Relaxed structures: F-43m ZnTe(110) on Immm CsS(101)

4 cells of ZnTe(110) on 3 of CsS(101), with [001] along [11-1]; the film is strained by +4.3% and +3.3% in the plane and −2.1% along its normal. The learned potential PET-MAD placed the film on the substrate, for up to three pairs of terminations. DFT then relaxed up to 6 Å on each side of the interface, with the rest of the substrate held and the rest of the film rigid, and the same atoms of each slab alone.

The interface (30 Cs, 30 S, 36 Te and 36 Zn atoms), relaxed in r2SCAN+rVV10:
132
Lattice="6.3054 0 0 0.1746 17.8952 0 0 0 53.76" pbc="T T F"
Cs 5.936 4.771 6.833
Cs 3.893 10.736 6.833
Cs 1.849 16.701 6.833
S 2.705 3.867 7.937
S 0.661 9.832 7.937
S 4.923 15.797 7.937
S 1.467 2.15 7.951
S 5.729 8.115 7.951
S 3.685 14.08 7.951
Cs 4.609 1.216 9.104
Cs 2.565 7.181 9.104
Cs 0.522 13.146 9.104
Cs 1.7 3.295 11.2
Cs 5.962 9.26 11.2
Cs 3.918 15.225 11.2
S 3.603 0.637 12.383
S 4.827 2.35 12.383
S 1.56 6.602 12.383
S 2.784 8.315 12.383
S 5.821 12.567 12.383
S 0.74 14.28 12.383
Cs 4.69 5.659 13.558
Cs 2.647 11.624 13.558
Cs 0.603 17.589 13.558
Cs 3.785 1.801 15.651
Cs 1.741 7.766 15.651
Cs 6.003 13.731 15.651
S 0.61 0.858 16.826
S 3.648 5.11 16.826
S 4.872 6.823 16.826
S 1.604 11.075 16.826
S 2.828 12.788 16.826
S 5.866 17.04 16.826
Cs 0.473 4.167 18.002
Cs 4.735 10.132 18.002
Cs 2.691 16.097 18.002
Cs 5.873 0.309 20.095
Cs 3.829 6.274 20.095
Cs 1.786 12.239 20.095
S 5.736 3.618 21.27
S 0.655 5.331 21.27
S 3.692 9.583 21.27
S 4.916 11.296 21.27
S 1.649 15.548 21.27
S 2.873 17.261 21.27
Cs 2.583 2.659 22.397
Cs 0.494 8.636 22.439
Cs 4.773 14.617 22.544
Cs 3.808 10.716 24.543
Cs 6.063 4.728 24.557
Cs 1.812 16.633 24.619
S 2.946 3.763 25.645
S 1.703 2.065 25.696
S 5.703 8.067 25.724
S 0.633 9.776 25.68
S 3.675 13.943 25.756
S 4.828 15.683 26.057
Cs 2.528 7.107 26.574
Cs 4.838 1.147 26.683
Cs 0.405 12.98 26.97
Te 2.609 0.441 29.808
Te 2.688 4.912 29.835
Te 2.756 9.388 29.832
Te 2.84 13.857 29.824
Zn 4.038 16.113 30.397
Zn 3.82 2.658 30.52
Zn 3.915 7.134 30.521
Zn 3.967 11.601 30.517
Zn 1.139 0.421 32.003
Te 5.937 2.671 32.048
Zn 1.187 4.909 32
Zn 1.24 9.379 31.991
Zn 1.325 13.871 31.98
Te 6.082 16.091 32.031
Te 5.998 7.152 32.071
Te 6.062 11.633 32.057
Te 2.749 0.429 34.144
Te 2.791 4.905 34.15
Te 2.839 9.384 34.146
Zn 4.299 2.661 34.17
Zn 4.341 7.138 34.174
Zn 4.395 11.614 34.165
Te 2.889 13.857 34.153
Zn 4.443 16.083 34.155
Zn 1.133 0.424 36.257
Te 5.935 2.669 36.256
Zn 1.176 4.898 36.257
Te 5.979 7.143 36.256
Zn 1.22 9.371 36.257
Te 6.022 11.617 36.256
Zn 1.264 13.845 36.257
Te 6.066 16.09 36.256
Te 2.761 0.432 38.362
Zn 4.307 2.661 38.363
Te 2.804 4.906 38.362
Zn 4.351 7.135 38.363
Te 2.848 9.38 38.362
Zn 4.394 11.608 38.363
Te 2.892 13.854 38.362
Zn 4.438 16.082 38.363
Zn 1.133 0.424 40.468
Te 5.935 2.669 40.467
Zn 1.176 4.898 40.468
Te 5.979 7.143 40.467
Zn 1.22 9.371 40.468
Te 6.022 11.617 40.467
Zn 1.264 13.845 40.468
Te 6.066 16.09 40.467
Te 2.748 0.437 42.58
Zn 4.297 2.665 42.551
Te 2.792 4.911 42.58
Zn 4.341 7.139 42.551
Te 2.836 9.385 42.58
Zn 4.385 11.613 42.551
Te 2.879 13.859 42.58
Zn 4.428 16.087 42.551
Zn 1.128 0.436 44.725
Te 5.939 2.68 44.667
Zn 1.172 4.91 44.725
Te 5.982 7.154 44.667
Zn 1.216 9.383 44.725
Te 6.026 11.628 44.667
Zn 1.259 13.857 44.725
Te 6.07 16.102 44.667
Zn 3.835 2.67 46.211
Zn 3.878 7.144 46.211
Zn 3.922 11.618 46.211
Zn 3.966 16.091 46.211
Te 2.625 0.444 46.894
Te 2.668 4.918 46.894
Te 2.712 9.392 46.894
Te 2.756 13.866 46.894

The strained slab of F-43m ZnTe(110) alone (36 Te and 36 Zn atoms), relaxed in r2SCAN+rVV10:
72
Lattice="6.3054 0 0 0.1746 17.8952 0 0 0 30.24" pbc="T T F"
Te 2.623 0.425 6.589
Te 2.667 4.899 6.589
Te 2.711 9.372 6.589
Te 2.755 13.846 6.59
Zn 3.829 2.651 7.273
Zn 3.873 7.124 7.274
Zn 3.917 11.597 7.275
Zn 3.962 16.072 7.272
Zn 1.123 0.417 8.758
Te 5.933 2.661 8.818
Zn 1.166 4.891 8.757
Te 5.977 7.135 8.818
Zn 1.211 9.364 8.757
Te 6.021 11.607 8.82
Zn 1.254 13.836 8.758
Te 6.066 16.082 8.817
Te 2.74 0.419 10.903
Zn 4.289 2.647 10.931
Te 2.782 4.892 10.903
Zn 4.332 7.12 10.931
Te 2.828 9.366 10.903
Zn 4.376 11.594 10.931
Te 2.871 13.84 10.902
Zn 4.421 16.068 10.929
Zn 1.126 0.405 13.014
Te 5.928 2.65 13.013
Zn 1.17 4.878 13.014
Te 5.972 7.124 13.013
Zn 1.213 9.352 13.014
Te 6.016 11.598 13.013
Zn 1.257 13.826 13.014
Te 6.059 16.071 13.013
Te 2.754 0.413 15.118
Zn 4.3 2.642 15.12
Te 2.798 4.887 15.118
Zn 4.344 7.115 15.12
Te 2.841 9.361 15.118
Zn 4.388 11.589 15.12
Te 2.885 13.834 15.118
Zn 4.431 16.063 15.12
Zn 1.126 0.405 17.225
Te 5.928 2.65 17.224
Zn 1.17 4.878 17.225
Te 5.972 7.124 17.224
Zn 1.213 9.352 17.225
Te 6.016 11.598 17.224
Zn 1.257 13.826 17.225
Te 6.059 16.071 17.224
Te 2.742 0.418 19.337
Zn 4.291 2.646 19.308
Te 2.785 4.892 19.337
Zn 4.334 7.12 19.308
Te 2.829 9.366 19.337
Zn 4.378 11.594 19.308
Te 2.873 13.84 19.337
Zn 4.422 16.067 19.308
Te 5.932 2.661 21.424
Te 5.976 7.135 21.424
Te 6.019 11.609 21.424
Te 6.063 16.083 21.424
Zn 1.121 0.416 21.482
Zn 1.165 4.89 21.482
Zn 1.209 9.364 21.482
Zn 1.252 13.838 21.482
Zn 3.828 2.651 22.967
Zn 3.871 7.125 22.967
Zn 3.915 11.598 22.967
Zn 3.959 16.072 22.967
Te 2.618 0.425 23.651
Te 2.662 4.899 23.651
Te 2.705 9.373 23.651
Te 2.749 13.847 23.651
